Relaxed structures from a DFT study of CH3C(CH2)C(CH2)(CH3)O adsorbed on Ru(10-11)

They can include metastable forms and reference structures, such as a clean host or a free molecule. Learned potentials proposed many of the starting structures, and made any amorphous part.

A slab (C6H10ORu56), relaxed in rev-vdW-DF2 with the first 28 atoms held:
73
Lattice="9.7555 0 0 -4.8777 9.4871 0 0 0 25" pbc="T T F"
Ru 3.493 0 6
Ru 8.371 1.355 6
Ru 3.493 2.711 6
Ru -1.385 4.066 6
Ru 3.493 5.421 6
Ru -1.385 6.777 6
Ru 3.493 8.132 6
Ru 0.866 0 6.343
Ru 5.743 1.355 6.343
Ru 0.866 2.711 6.343
Ru 5.744 4.066 6.343
Ru 0.866 5.421 6.343
Ru 5.744 6.777 6.343
Ru 0.866 8.132 6.343
Ru 7.241 0 8.058
Ru 2.363 1.355 8.058
Ru 7.241 2.711 8.058
Ru 2.363 4.066 8.058
Ru -2.515 5.421 8.058
Ru 2.363 6.777 8.058
Ru -2.515 8.132 8.058
Ru 4.614 0 8.401
Ru -0.264 1.355 8.401
Ru 4.614 2.711 8.401
Ru -0.264 4.066 8.401
Ru 4.614 5.421 8.401
Ru -0.264 6.777 8.401
Ru 4.614 8.132 8.401
Ru 6.107 1.365 10.146
Ru 1.214 2.713 10.148
Ru 6.086 4.074 10.148
Ru 1.225 5.428 10.145
Ru 1.224 8.136 10.147
Ru 1.231 0.006 10.156
Ru 6.108 6.787 10.157
Ru 8.347 0.008 10.478
Ru 3.479 1.339 10.499
Ru 8.342 2.718 10.491
Ru 3.465 4.079 10.483
Ru -1.404 5.441 10.496
Ru 3.474 6.775 10.476
Ru -1.38 8.145 10.496
Ru 0.147 1.36 12.138
Ru 5 2.746 12.128
Ru 0.14 4.061 12.135
Ru 5.025 5.43 12.135
Ru 4.982 8.134 12.125
Ru 5.011 0.029 12.226
Ru 0.107 6.765 12.163
Ru 7.266 1.406 12.447
Ru 2.335 2.717 12.411
Ru 7.22 4.078 12.413
Ru 2.371 5.406 12.421
Ru 2.406 8.121 12.44
Ru 2.339 0.05 12.5
Ru -2.543 6.736 12.501
O -2.166 8.129 13.993
C 1.312 9.399 14.07
C -0.111 6.849 14.283
H 1.895 8.473 14.382
C -0.126 9.409 14.371
H 6.733 0.816 14.464
H -0.685 5.967 14.61
H 4.709 2.072 14.686
C -0.867 8.102 14.711
H 0.865 6.789 14.793
C 4.265 1.156 15.112
H 3.17 1.265 15.061
H 4.558 1.108 16.177
C -1.252 8.011 16.195
H -1.772 7.059 16.373
H -1.922 8.829 16.49
H -0.35 8.041 16.825

A slab (C6H10ORu56), relaxed in rev-vdW-DF2 with the first 28 atoms held:
73
Lattice="9.7555 0 0 -4.8777 9.4871 0 0 0 25" pbc="T T F"
Ru 3.493 0 6
Ru 8.371 1.355 6
Ru 3.493 2.711 6
Ru -1.385 4.066 6
Ru 3.493 5.421 6
Ru -1.385 6.777 6
Ru 3.493 8.132 6
Ru 0.866 0 6.343
Ru 5.743 1.355 6.343
Ru 0.866 2.711 6.343
Ru 5.744 4.066 6.343
Ru 0.866 5.421 6.343
Ru 5.744 6.777 6.343
Ru 0.866 8.132 6.343
Ru 7.241 0 8.058
Ru 2.363 1.355 8.058
Ru 7.241 2.711 8.058
Ru 2.363 4.066 8.058
Ru -2.515 5.421 8.058
Ru 2.363 6.777 8.058
Ru -2.515 8.132 8.058
Ru 4.614 0 8.401
Ru -0.264 1.355 8.401
Ru 4.614 2.711 8.401
Ru -0.264 4.066 8.401
Ru 4.614 5.421 8.401
Ru -0.264 6.777 8.401
Ru 4.614 8.132 8.401
Ru 6.11 1.36 10.145
Ru 6.108 6.789 10.134
Ru 1.215 8.137 10.15
Ru 1.216 0.011 10.154
Ru 1.24 2.729 10.15
Ru 6.11 4.078 10.169
Ru 1.219 5.415 10.155
Ru 8.337 0.017 10.499
Ru 3.472 1.35 10.464
Ru 8.365 2.702 10.482
Ru 3.483 4.087 10.461
Ru -1.423 5.412 10.497
Ru 3.474 6.79 10.487
Ru -1.408 8.121 10.485
Ru 0.195 1.381 12.142
Ru 4.958 2.709 12.07
Ru 0.169 4.055 12.148
Ru 4.958 5.457 12.147
Ru 5.001 8.165 12.14
Ru 0.125 9.469 12.126
Ru 0.142 6.769 12.151
Ru -2.529 6.811 12.414
Ru 2.334 8.15 12.418
Ru -2.53 9.467 12.422
Ru 7.237 1.336 12.458
Ru 2.352 5.449 12.493
Ru 2.391 2.69 12.571
Ru 7.201 4.087 12.567
O 4.23 2.817 13.931
C 4.162 5.241 14.113
H 3.034 5.192 14.35
H 6.527 1.821 14.396
C 7.102 2.789 14.363
C 6.312 3.991 14.564
C 4.754 3.937 14.679
H 4.487 6.123 14.685
H 8.066 2.733 14.875
H 6.549 6.058 15.245
H -1.711 5.098 15.253
C 6.961 5.054 15.435
C 4.318 3.691 16.131
H 3.228 3.544 16.151
H 4.8 2.785 16.527
H 6.813 4.826 16.507
H 4.566 4.543 16.778

A slab (C6H10ORu56), relaxed in rev-vdW-DF2 with the first 28 atoms held:
73
Lattice="9.7555 0 0 -4.8777 9.4871 0 0 0 25" pbc="T T F"
Ru 3.493 0 6
Ru 8.371 1.355 6
Ru 3.493 2.711 6
Ru -1.385 4.066 6
Ru 3.493 5.421 6
Ru -1.385 6.777 6
Ru 3.493 8.132 6
Ru 0.866 0 6.343
Ru 5.743 1.355 6.343
Ru 0.866 2.711 6.343
Ru 5.744 4.066 6.343
Ru 0.866 5.421 6.343
Ru 5.744 6.777 6.343
Ru 0.866 8.132 6.343
Ru 7.241 0 8.058
Ru 2.363 1.355 8.058
Ru 7.241 2.711 8.058
Ru 2.363 4.066 8.058
Ru -2.515 5.421 8.058
Ru 2.363 6.777 8.058
Ru -2.515 8.132 8.058
Ru 4.614 0 8.401
Ru -0.264 1.355 8.401
Ru 4.614 2.711 8.401
Ru -0.264 4.066 8.401
Ru 4.614 5.421 8.401
Ru -0.264 6.777 8.401
Ru 4.614 8.132 8.401
Ru 1.224 0.006 10.149
Ru 6.096 1.372 10.135
Ru 6.109 4.061 10.135
Ru 1.235 5.43 10.139
Ru 1.222 2.71 10.165
Ru 6.089 6.782 10.152
Ru 1.22 8.146 10.153
Ru 8.347 0.014 10.488
Ru 3.463 1.362 10.499
Ru 8.353 2.723 10.486
Ru 3.485 4.067 10.488
Ru -1.399 5.431 10.48
Ru 3.474 6.775 10.485
Ru -1.421 8.141 10.49
Ru 5.055 0.017 12.148
Ru 5.048 2.716 12.132
Ru 0.145 4.055 12.119
Ru 5.02 5.414 12.131
Ru 0.144 6.8 12.122
Ru 5.02 8.12 12.136
Ru 0.11 1.341 12.154
Ru 2.378 5.473 12.412
Ru -2.523 6.798 12.432
Ru 2.354 8.121 12.422
Ru -2.512 9.475 12.423
Ru 7.235 1.348 12.535
Ru 2.367 2.703 12.474
Ru 7.246 4.117 12.586
O 8.815 1.545 13.922
C 0.485 3.535 14.14
H 1.398 2.889 14.361
C -2.014 5.027 14.543
C 7.725 3.594 14.642
H -1.063 5.567 14.571
C -0.729 2.769 14.705
H 0.675 4.452 14.723
H -2.848 5.562 15.012
H 5.615 3.494 15.13
H 6.427 1.913 15.188
C 6.554 2.987 15.4
H 0.51 1.702 16.122
C -0.426 2.279 16.128
H 8.53 1.627 16.503
H 6.702 3.105 16.489
H -0.311 3.135 16.811

A slab (C6H10ORu56), relaxed in rev-vdW-DF2 with the first 28 atoms held:
73
Lattice="9.7555 0 0 -4.8777 9.4871 0 0 0 25" pbc="T T F"
Ru 3.493 0 6
Ru 8.371 1.355 6
Ru 3.493 2.711 6
Ru -1.385 4.066 6
Ru 3.493 5.421 6
Ru -1.385 6.777 6
Ru 3.493 8.132 6
Ru 0.866 0 6.343
Ru 5.743 1.355 6.343
Ru 0.866 2.711 6.343
Ru 5.744 4.066 6.343
Ru 0.866 5.421 6.343
Ru 5.744 6.777 6.343
Ru 0.866 8.132 6.343
Ru 7.241 0 8.058
Ru 2.363 1.355 8.058
Ru 7.241 2.711 8.058
Ru 2.363 4.066 8.058
Ru -2.515 5.421 8.058
Ru 2.363 6.777 8.058
Ru -2.515 8.132 8.058
Ru 4.614 0 8.401
Ru -0.264 1.355 8.401
Ru 4.614 2.711 8.401
Ru -0.264 4.066 8.401
Ru 4.614 5.421 8.401
Ru -0.264 6.777 8.401
Ru 4.614 8.132 8.401
Ru 1.229 0.015 10.139
Ru 6.091 1.356 10.142
Ru 1.207 2.715 10.148
Ru 1.22 5.433 10.143
Ru 1.227 8.137 10.143
Ru 6.096 4.071 10.159
Ru 6.11 6.788 10.178
Ru 3.471 1.355 10.485
Ru 8.353 2.715 10.501
Ru 3.483 4.078 10.484
Ru -1.408 5.422 10.481
Ru 3.519 6.782 10.5
Ru -1.41 8.133 10.488
Ru 3.492 9.485 10.495
Ru 4.997 0.007 12.145
Ru 4.994 2.689 12.141
Ru 0.13 4.071 12.143
Ru 0.139 6.778 12.137
Ru 0.108 1.392 12.169
Ru 4.99 5.418 12.177
Ru 4.993 8.12 12.236
Ru 2.382 0.051 12.439
Ru 7.193 1.356 12.41
Ru 2.342 2.737 12.408
Ru 7.239 4.01 12.435
Ru 2.323 5.413 12.406
Ru 2.326 8.138 12.425
Ru -2.433 6.755 12.483
C -4.158 9.185 14.126
C 5.086 5.405 14.31
O -2.715 6.789 14.389
C 4.899 7.934 14.386
H -3.077 9.195 14.448
H 0.201 0.62 14.451
H 2.902 8.83 14.461
H 5.693 4.555 14.68
H 4.061 5.239 14.691
C 5.705 6.701 14.861
H 2.966 7.092 14.966
C 3.514 8.046 14.981
H 3.55 8.391 16.032
C 5.801 6.67 16.398
H 6.465 5.846 16.693
H -3.529 7.613 16.774
H 4.817 6.511 16.859

A slab (C6H10ORu56), relaxed in rev-vdW-DF2 with the first 28 atoms held:
73
Lattice="9.7555 0 0 -4.8777 9.4871 0 0 0 25" pbc="T T F"
Ru 3.493 0 6
Ru 8.371 1.355 6
Ru 3.493 2.711 6
Ru -1.385 4.066 6
Ru 3.493 5.421 6
Ru -1.385 6.777 6
Ru 3.493 8.132 6
Ru 0.866 0 6.343
Ru 5.743 1.355 6.343
Ru 0.866 2.711 6.343
Ru 5.744 4.066 6.343
Ru 0.866 5.421 6.343
Ru 5.744 6.777 6.343
Ru 0.866 8.132 6.343
Ru 7.241 0 8.058
Ru 2.363 1.355 8.058
Ru 7.241 2.711 8.058
Ru 2.363 4.066 8.058
Ru -2.515 5.421 8.058
Ru 2.363 6.777 8.058
Ru -2.515 8.132 8.058
Ru 4.614 0 8.401
Ru -0.264 1.355 8.401
Ru 4.614 2.711 8.401
Ru -0.264 4.066 8.401
Ru 4.614 5.421 8.401
Ru -0.264 6.777 8.401
Ru 4.614 8.132 8.401
Ru 6.11 1.365 10.147
Ru 1.216 2.72 10.146
Ru 6.102 4.067 10.149
Ru 6.106 6.792 10.141
Ru 1.211 8.134 10.142
Ru 1.232 0.011 10.161
Ru 1.235 5.426 10.166
Ru 8.354 0.009 10.483
Ru 3.465 1.364 10.477
Ru 8.345 2.719 10.492
Ru 3.487 4.056 10.475
Ru -1.406 5.431 10.487
Ru 3.483 6.77 10.486
Ru -1.413 8.127 10.492
Ru 0.142 1.363 12.132
Ru 0.119 4.073 12.123
Ru 5.017 5.408 12.131
Ru 0.152 6.775 12.137
Ru 5.022 8.155 12.138
Ru 0.177 9.464 12.107
Ru 4.965 2.653 12.154
Ru 7.261 1.339 12.432
Ru -2.508 6.821 12.42
Ru 2.362 8.128 12.409
Ru 2.385 0.017 12.466
Ru 7.223 4.058 12.465
Ru 2.383 5.505 12.509
Ru 2.326 2.718 12.572
O 2.867 4.177 13.973
C 3.172 1.621 14.204
C 5.272 4.821 14.161
H 3.388 0.51 14.272
C 4.463 2.408 14.274
H 6.261 4.351 14.448
C 4.152 3.883 14.648
H 5.266 5.782 14.709
H 5.714 0.72 14.829
H 2.416 1.851 14.977
C 5.541 1.764 15.139
H 6.511 2.291 15.081
C 3.862 4.112 16.135
H 5.236 1.742 16.203
H 3.477 5.133 16.273
H 3.107 3.405 16.51
H 4.78 4.004 16.73
